Relaxed surfaces of In3GaO6 (Ia-3)

Miller indices refer to the conventional cell with roughly a = 9.9 Å. A slab's termination, or an adsorbate's site, needn't be the most stable one. Unless it was free, the lattice is the bulk crystal's, which may come from another functional.

A (111) slab with Cl added as an adsorbate (ClGa12In36O72, net moment 1 μB), relaxed in r2SCAN with the first 62 atoms held:
121
Lattice="14.0508 0 0 7.0254 12.1683 0 0 0 22.0894" pbc="T T F"
O 5.472 3.128 5.914
O 8.606 3.174 5.914
O 6.999 5.866 5.914
O 7.221 0.054 6.227
O 3.461 5.888 6.227
O 10.394 6.227 6.227
O 14.285 6.069 6.335
O 12.164 8.931 6.335
O 15.703 9.337 6.335
O 15.752 3.42 6.479
O 9.137 8.985 6.479
O 17.264 11.932 6.479
Ga 7.025 4.056 6.692
In 12.323 6.847 6.686
In 16.011 7.249 6.686
In 13.818 10.241 6.686
In 5.566 1.231 6.827
In 10.202 4.205 6.827
In 5.308 6.732 6.827
In 8.764 1.298 6.986
In 3.767 3.93 6.986
In 8.545 6.941 6.986
Ga 14.179 4.256 7.066
Ga 10.647 9.929 7.066
Ga 17.326 10.152 7.066
In 11.949 0.75 7.213
In 1.7 1.445 7.213
In 7.427 9.973 7.213
O 13.654 1.942 7.301
O 12.307 4.657 7.347
O 17.915 8.33 7.347
O 19.593 10.854 7.301
O 11.93 11.35 7.347
O 8.905 11.541 7.301
O 3.765 1.854 7.773
O 10.563 2.334 7.773
O 6.748 7.981 7.773
O 7.063 2.274 7.949
O 5.463 4.915 7.949
O 8.55 4.979 7.949
O 12.496 7.244 8.787
O 15.58 7.2 8.787
O 14.076 9.893 8.787
O 14.372 4.188 8.981
O 10.491 9.796 8.981
O 17.289 10.353 8.981
O 9.064 0.777 9.324
O 3.166 3.93 9.324
O 8.846 7.461 9.324
O 12.047 0.728 9.355
O 1.632 1.372 9.355
O 7.397 10.069 9.355
In 13.707 2.128 9.599
In 12.533 5.197 9.552
In 17.335 8.255 9.552
In 19.405 10.807 9.599
In 12.285 10.885 9.552
In 9.04 11.402 9.599
Ga 3.513 2.028 9.795
Ga 10.538 2.028 9.795
Ga 7.025 8.112 9.795
Ga 14.051 8.112 9.795
In 7.365 1.926 9.985
In 5.044 4.84 10.027
In 15.822 5.34 10.031
In 8.686 5.417 9.987
In 10.774 7.959 10.019
In 15.564 11.029 10.032
O 5.388 2.675 10.236
O 9.026 3.312 10.228
O 3.832 0.104 10.297
O 12.025 3.271 10.274
O 6.664 6.189 10.302
O 5.179 8.781 10.257
O 10.818 5.851 10.58
O 17.607 6.429 10.603
O 13.723 12.042 10.6
O 14.034 6.329 10.799
O 12.538 9.028 10.794
O 15.612 8.985 10.8
O 14.044 1.803 11.637
O 19.604 11.247 11.652
O 8.527 11.263 11.705
O 10.525 1.708 11.801
O 3.264 2.203 11.813
O 7.265 8.335 11.759
O 8.614 5.374 12.218
O 10.213 7.896 12.153
O 15.799 11.571 12.238
O 7.437 2.06 12.297
O 5.299 4.673 12.302
O 16.191 4.901 12.259
In 5.336 2.614 12.387
In 9.128 3.284 12.369
Ga 10.684 6.047 12.504
In 6.734 6.308 12.532
Ga 17.408 6.353 12.518
In 5.421 9.219 12.498
Ga 13.925 12.004 12.519
In 3.248 0.101 12.623
In 12.309 2.794 12.599
Ga 14.075 0.143 12.776
In 15.552 2.872 12.777
In 17.914 12.028 12.761
In 14.244 6.006 12.904
In 12.09 8.962 12.891
In 8.768 9.325 12.881
In 15.75 9.407 12.899
O 5.305 0.637 13.108
O 10.838 4.264 13.118
O 4.874 7.238 13.07
O 12.352 6.873 13.242
O 13.797 10.18 13.245
O 13.871 4.013 13.347
O 15.891 7.327 13.251
O 17.708 10.007 13.333
O 10.569 10.307 13.382
O 12.489 0.911 13.646
O 7.007 10.447 13.613
O 1.563 0.963 13.672
Cl 7.945 7.458 14.601

A (111) slab with Cl added as an adsorbate (ClGa12In36O72, net moment 1 μB), relaxed in r2SCAN with the first 62 atoms held:
121
Lattice="14.0508 0 0 7.0254 12.1683 0 0 0 22.0894" pbc="T T F"
O 5.472 3.128 5.914
O 8.606 3.174 5.914
O 6.999 5.866 5.914
O 7.221 0.054 6.227
O 3.461 5.888 6.227
O 10.394 6.227 6.227
O 14.285 6.069 6.335
O 12.164 8.931 6.335
O 15.703 9.337 6.335
O 15.752 3.42 6.479
O 9.137 8.985 6.479
O 17.264 11.932 6.479
Ga 7.025 4.056 6.692
In 12.323 6.847 6.686
In 16.011 7.249 6.686
In 13.818 10.241 6.686
In 5.566 1.231 6.827
In 10.202 4.205 6.827
In 5.308 6.732 6.827
In 8.764 1.298 6.986
In 3.767 3.93 6.986
In 8.545 6.941 6.986
Ga 14.179 4.256 7.066
Ga 10.647 9.929 7.066
Ga 17.326 10.152 7.066
In 11.949 0.75 7.213
In 1.7 1.445 7.213
In 7.427 9.973 7.213
O 13.654 1.942 7.301
O 12.307 4.657 7.347
O 17.915 8.33 7.347
O 19.593 10.854 7.301
O 11.93 11.35 7.347
O 8.905 11.541 7.301
O 3.765 1.854 7.773
O 10.563 2.334 7.773
O 6.748 7.981 7.773
O 7.063 2.274 7.949
O 5.463 4.915 7.949
O 8.55 4.979 7.949
O 12.496 7.244 8.787
O 15.58 7.2 8.787
O 14.076 9.893 8.787
O 14.372 4.188 8.981
O 10.491 9.796 8.981
O 17.289 10.353 8.981
O 9.064 0.777 9.324
O 3.166 3.93 9.324
O 8.846 7.461 9.324
O 12.047 0.728 9.355
O 1.632 1.372 9.355
O 7.397 10.069 9.355
In 13.707 2.128 9.599
In 12.533 5.197 9.552
In 17.335 8.255 9.552
In 19.405 10.807 9.599
In 12.285 10.885 9.552
In 9.04 11.402 9.599
Ga 3.513 2.028 9.795
Ga 10.538 2.028 9.795
Ga 7.025 8.112 9.795
Ga 14.051 8.112 9.795
In 7.363 1.925 9.99
In 5.01 4.83 9.99
In 8.703 5.415 9.99
In 15.815 5.351 10.03
In 10.777 7.965 10.03
In 15.56 11.021 10.03
O 3.844 0.123 10.273
O 5.39 2.688 10.281
O 9.028 3.324 10.282
O 12.022 3.268 10.274
O 6.658 6.156 10.283
O 5.21 8.777 10.274
O 10.833 5.873 10.583
O 17.599 6.444 10.583
O 13.721 12.019 10.583
O 14.02 6.336 10.792
O 12.528 9.027 10.791
O 15.605 8.974 10.792
O 14.004 1.751 11.648
O 8.566 11.332 11.648
O 19.583 11.252 11.648
O 10.506 1.728 11.848
O 3.27 2.205 11.847
O 7.301 8.234 11.848
O 7.446 1.955 12.195
O 4.994 4.742 12.194
O 16.136 4.871 12.207
O 8.637 5.473 12.194
O 10.202 7.927 12.207
O 15.814 11.539 12.208
In 5.389 2.685 12.478
In 9.031 3.325 12.48
Ga 10.695 6.059 12.498
In 6.657 6.157 12.481
Ga 17.506 6.232 12.498
Ga 13.95 12.043 12.499
In 3.313 0.139 12.588
In 12.274 2.801 12.587
In 5.487 9.227 12.586
In 15.511 2.853 12.737
In 8.768 9.476 12.736
In 17.874 12.006 12.736
Ga 0.001 0 12.78
In 14.27 5.999 12.893
In 12.111 8.977 12.892
In 15.77 9.359 12.893
O 5.328 0.668 13.12
O 10.808 4.28 13.12
O 4.94 7.219 13.12
O 12.37 6.879 13.231
O 15.958 7.273 13.231
O 13.823 10.184 13.231
O 13.844 3.998 13.337
O 17.717 9.989 13.337
O 10.592 10.349 13.338
O 1.544 0.925 13.642
O 12.477 0.874 13.641
O 7.055 10.368 13.641
Cl 7.028 4.062 14.371

A (111) slab with NH3 added as an adsorbate (Ga12H3In36NO72), relaxed in r2SCAN with the first 62 atoms held:
124
Lattice="14.0508 0 0 7.0254 12.1683 0 0 0 22.0894" pbc="T T F"
O 5.472 3.128 5.914
O 8.606 3.174 5.914
O 6.999 5.866 5.914
O 7.221 0.054 6.227
O 3.461 5.888 6.227
O 10.394 6.227 6.227
O 14.285 6.069 6.335
O 12.164 8.931 6.335
O 15.703 9.337 6.335
O 15.752 3.42 6.479
O 9.137 8.985 6.479
O 17.264 11.932 6.479
Ga 7.025 4.056 6.692
In 12.323 6.847 6.686
In 16.011 7.249 6.686
In 13.818 10.241 6.686
In 5.566 1.231 6.827
In 10.202 4.205 6.827
In 5.308 6.732 6.827
In 8.764 1.298 6.986
In 3.767 3.93 6.986
In 8.545 6.941 6.986
Ga 14.179 4.256 7.066
Ga 10.647 9.929 7.066
Ga 17.326 10.152 7.066
In 11.949 0.75 7.213
In 1.7 1.445 7.213
In 7.427 9.973 7.213
O 13.654 1.942 7.301
O 12.307 4.657 7.347
O 17.915 8.33 7.347
O 19.593 10.854 7.301
O 11.93 11.35 7.347
O 8.905 11.541 7.301
O 3.765 1.854 7.773
O 10.563 2.334 7.773
O 6.748 7.981 7.773
O 7.063 2.274 7.949
O 5.463 4.915 7.949
O 8.55 4.979 7.949
O 12.496 7.244 8.787
O 15.58 7.2 8.787
O 14.076 9.893 8.787
O 14.372 4.188 8.981
O 10.491 9.796 8.981
O 17.289 10.353 8.981
O 9.064 0.777 9.324
O 3.166 3.93 9.324
O 8.846 7.461 9.324
O 12.047 0.728 9.355
O 1.632 1.372 9.355
O 7.397 10.069 9.355
In 13.707 2.128 9.599
In 12.533 5.197 9.552
In 17.335 8.255 9.552
In 19.405 10.807 9.599
In 12.285 10.885 9.552
In 9.04 11.402 9.599
Ga 3.513 2.028 9.795
Ga 10.538 2.028 9.795
Ga 7.025 8.112 9.795
Ga 14.051 8.112 9.795
In 7.353 1.936 10.013
In 5.014 4.817 9.988
In 15.82 5.344 10.029
In 8.698 5.416 9.988
In 10.767 7.967 10.034
In 15.573 11.028 10.035
O 9.034 3.328 10.236
O 6.659 6.157 10.231
O 3.859 0.12 10.255
O 5.389 2.695 10.282
O 12.017 3.277 10.274
O 5.206 8.764 10.266
O 10.813 5.867 10.608
O 17.613 6.432 10.591
O 13.736 12.029 10.602
O 14.025 6.334 10.799
O 12.519 9.025 10.804
O 15.608 8.979 10.802
O 14.009 1.755 11.642
O 19.543 11.244 11.642
O 8.592 11.31 11.643
O 10.507 1.719 11.823
O 3.262 2.184 11.804
O 7.311 8.259 11.808
O 16.168 4.852 12.216
O 10.192 7.886 12.244
O 7.389 2.199 12.313
O 5.07 4.766 12.27
O 8.513 5.389 12.295
O 15.78 11.553 12.251
In 9.121 3.316 12.38
In 6.629 6.272 12.366
In 5.29 2.644 12.474
Ga 10.777 6.064 12.522
Ga 17.522 6.236 12.501
Ga 13.901 11.877 12.513
In 3.278 0.108 12.574
In 12.309 2.753 12.606
In 5.509 9.293 12.609
In 15.51 2.815 12.723
In 8.747 9.492 12.764
In 17.894 12.019 12.765
Ga 0.009 0.006 12.905
In 14.305 5.974 12.892
In 12.087 8.947 12.905
In 15.805 9.336 12.903
O 5.341 0.562 13.078
O 10.834 4.287 13.119
O 4.937 7.267 13.131
O 12.406 6.863 13.255
O 15.982 7.253 13.252
O 13.832 10.086 13.266
O 13.86 3.991 13.356
O 17.71 10.005 13.385
O 10.592 10.321 13.376
O 1.586 0.936 13.687
O 12.472 0.879 13.685
O 7.06 10.368 13.682
N 4.725 2.819 14.76
H 3.833 2.359 14.929
H 4.68 3.744 15.173
H 5.413 2.269 15.264

A (111) slab with Cl added as an adsorbate (ClGa12In36O72, net moment 1 μB), relaxed in HSE06+D4 with the first 62 atoms held:
121
Lattice="14.0508 0 0 7.0254 12.1683 0 0 0 22.0894" pbc="T T F"
O 5.472 3.128 5.914
O 8.606 3.174 5.914
O 6.999 5.866 5.914
O 7.221 0.054 6.227
O 3.461 5.888 6.227
O 10.394 6.227 6.227
O 14.285 6.069 6.335
O 12.164 8.931 6.335
O 15.703 9.337 6.335
O 15.752 3.42 6.479
O 9.137 8.985 6.479
O 17.264 11.932 6.479
Ga 7.025 4.056 6.692
In 12.323 6.847 6.686
In 16.011 7.249 6.686
In 13.818 10.241 6.686
In 5.566 1.231 6.827
In 10.202 4.205 6.827
In 5.308 6.732 6.827
In 8.764 1.298 6.986
In 3.767 3.93 6.986
In 8.545 6.941 6.986
Ga 14.179 4.256 7.066
Ga 10.647 9.929 7.066
Ga 17.326 10.152 7.066
In 11.949 0.75 7.213
In 1.7 1.445 7.213
In 7.427 9.973 7.213
O 13.654 1.942 7.301
O 12.307 4.657 7.347
O 17.915 8.33 7.347
O 19.593 10.854 7.301
O 11.93 11.35 7.347
O 8.905 11.541 7.301
O 3.765 1.854 7.773
O 10.563 2.334 7.773
O 6.748 7.981 7.773
O 7.063 2.274 7.949
O 5.463 4.915 7.949
O 8.55 4.979 7.949
O 12.496 7.244 8.787
O 15.58 7.2 8.787
O 14.076 9.893 8.787
O 14.372 4.188 8.981
O 10.491 9.796 8.981
O 17.289 10.353 8.981
O 9.064 0.777 9.324
O 3.166 3.93 9.324
O 8.846 7.461 9.324
O 12.047 0.728 9.355
O 1.632 1.372 9.355
O 7.397 10.069 9.355
In 13.707 2.128 9.599
In 12.533 5.197 9.552
In 17.335 8.255 9.552
In 19.405 10.807 9.599
In 12.285 10.885 9.552
In 9.04 11.402 9.599
Ga 3.513 2.028 9.795
Ga 10.538 2.028 9.795
Ga 7.025 8.112 9.795
Ga 14.051 8.112 9.795
In 7.375 1.93 9.969
In 5.044 4.832 10.01
In 15.825 5.342 10
In 8.681 5.422 9.967
In 10.776 7.955 9.985
In 15.561 11.03 10.001
O 5.393 2.67 10.207
O 9.032 3.318 10.2
O 5.171 8.786 10.244
O 3.829 0.094 10.288
O 12.035 3.272 10.268
O 6.661 6.189 10.279
O 10.815 5.85 10.541
O 17.606 6.426 10.569
O 13.725 12.042 10.565
O 14.036 6.326 10.773
O 12.536 9.028 10.768
O 15.614 8.988 10.774
O 14.048 1.807 11.612
O 19.612 11.231 11.636
O 7.252 8.34 11.741
O 8.519 11.261 11.685
O 10.522 1.709 11.78
O 3.274 2.205 11.792
O 10.214 7.894 12.103
O 7.446 2.087 12.249
O 16.191 4.901 12.217
O 8.612 5.376 12.176
O 15.794 11.567 12.197
In 5.35 2.605 12.339
In 9.131 3.295 12.323
O 5.326 4.654 12.258
Ga 10.684 6.048 12.454
In 6.728 6.299 12.485
Ga 17.39 6.36 12.473
In 5.404 9.204 12.456
Ga 13.921 11.978 12.472
In 3.248 0.101 12.58
In 12.308 2.795 12.564
Ga 14.081 0.153 12.731
In 15.556 2.874 12.726
In 17.921 12.026 12.707
In 12.086 8.955 12.843
In 8.775 9.322 12.814
In 14.238 6.004 12.858
In 15.748 9.407 12.852
O 4.868 7.225 13.018
O 5.316 0.636 13.053
O 10.835 4.265 13.064
O 12.355 6.878 13.186
O 15.874 7.33 13.196
O 13.798 10.162 13.193
O 13.877 4.016 13.279
O 17.699 10.009 13.265
O 10.57 10.3 13.307
O 12.485 0.911 13.588
O 1.573 0.972 13.617
O 7.004 10.433 13.59
Cl 7.961 7.451 14.533

A (111) slab with NH3 added as an adsorbate (Ga12H3In36NO72), relaxed in HSE06+D4 with the first 62 atoms held:
124
Lattice="14.0508 0 0 7.0254 12.1683 0 0 0 22.0894" pbc="T T F"
O 5.472 3.128 5.914
O 8.606 3.174 5.914
O 6.999 5.866 5.914
O 7.221 0.054 6.227
O 3.461 5.888 6.227
O 10.394 6.227 6.227
O 14.285 6.069 6.335
O 12.164 8.931 6.335
O 15.703 9.337 6.335
O 15.752 3.42 6.479
O 9.137 8.985 6.479
O 17.264 11.932 6.479
Ga 7.025 4.056 6.692
In 12.323 6.847 6.686
In 16.011 7.249 6.686
In 13.818 10.241 6.686
In 5.566 1.231 6.827
In 10.202 4.205 6.827
In 5.308 6.732 6.827
In 8.764 1.298 6.986
In 3.767 3.93 6.986
In 8.545 6.941 6.986
Ga 14.179 4.256 7.066
Ga 10.647 9.929 7.066
Ga 17.326 10.152 7.066
In 11.949 0.75 7.213
In 1.7 1.445 7.213
In 7.427 9.973 7.213
O 13.654 1.942 7.301
O 12.307 4.657 7.347
O 17.915 8.33 7.347
O 19.593 10.854 7.301
O 11.93 11.35 7.347
O 8.905 11.541 7.301
O 3.765 1.854 7.773
O 10.563 2.334 7.773
O 6.748 7.981 7.773
O 7.063 2.274 7.949
O 5.463 4.915 7.949
O 8.55 4.979 7.949
O 12.496 7.244 8.787
O 15.58 7.2 8.787
O 14.076 9.893 8.787
O 14.372 4.188 8.981
O 10.491 9.796 8.981
O 17.289 10.353 8.981
O 9.064 0.777 9.324
O 3.166 3.93 9.324
O 8.846 7.461 9.324
O 12.047 0.728 9.355
O 1.632 1.372 9.355
O 7.397 10.069 9.355
In 13.707 2.128 9.599
In 12.533 5.197 9.552
In 17.335 8.255 9.552
In 19.405 10.807 9.599
In 12.285 10.885 9.552
In 9.04 11.402 9.599
Ga 3.513 2.028 9.795
Ga 10.538 2.028 9.795
Ga 7.025 8.112 9.795
Ga 14.051 8.112 9.795
In 7.362 1.94 9.996
In 5.011 4.807 9.969
In 15.822 5.346 9.996
In 8.689 5.422 9.972
In 10.767 7.964 10.004
In 15.569 11.029 10.005
O 3.855 0.11 10.248
O 9.041 3.334 10.206
O 6.649 6.16 10.2
O 5.391 2.69 10.254
O 12.029 3.278 10.269
O 5.199 8.773 10.259
O 10.813 5.869 10.573
O 17.613 6.428 10.551
O 13.738 12.029 10.567
O 14.028 6.33 10.774
O 12.514 9.025 10.778
O 15.61 8.981 10.775
O 14.007 1.749 11.621
O 19.547 11.246 11.621
O 8.595 11.31 11.621
O 10.503 1.726 11.803
O 3.266 2.183 11.782
O 7.311 8.256 11.787
O 5.072 4.76 12.225
O 16.168 4.849 12.17
O 8.476 5.378 12.241
O 10.199 7.88 12.206
O 15.778 11.551 12.208
O 7.391 2.231 12.262
In 9.12 3.333 12.332
In 6.615 6.268 12.317
In 5.3 2.639 12.426
In 3.283 0.107 12.537
Ga 10.812 6.072 12.476
Ga 17.521 6.232 12.45
Ga 13.899 11.857 12.467
In 12.305 2.754 12.569
In 5.511 9.292 12.573
In 15.508 2.811 12.669
In 8.748 9.492 12.712
In 17.894 12.02 12.712
In 14.316 5.969 12.846
Ga 0.007 0.008 12.868
In 12.089 8.947 12.858
In 15.81 9.331 12.855
O 5.35 0.56 13.025
O 10.828 4.298 13.065
O 4.935 7.262 13.076
O 12.429 6.873 13.202
O 15.98 7.25 13.197
O 13.839 10.069 13.21
O 13.864 3.992 13.285
O 17.707 10.008 13.314
O 10.594 10.313 13.305
O 1.594 0.944 13.635
O 12.461 0.882 13.634
O 7.065 10.362 13.629
N 4.721 2.827 14.693
H 3.829 2.371 14.858
H 4.676 3.764 15.074
H 5.407 2.292 15.211
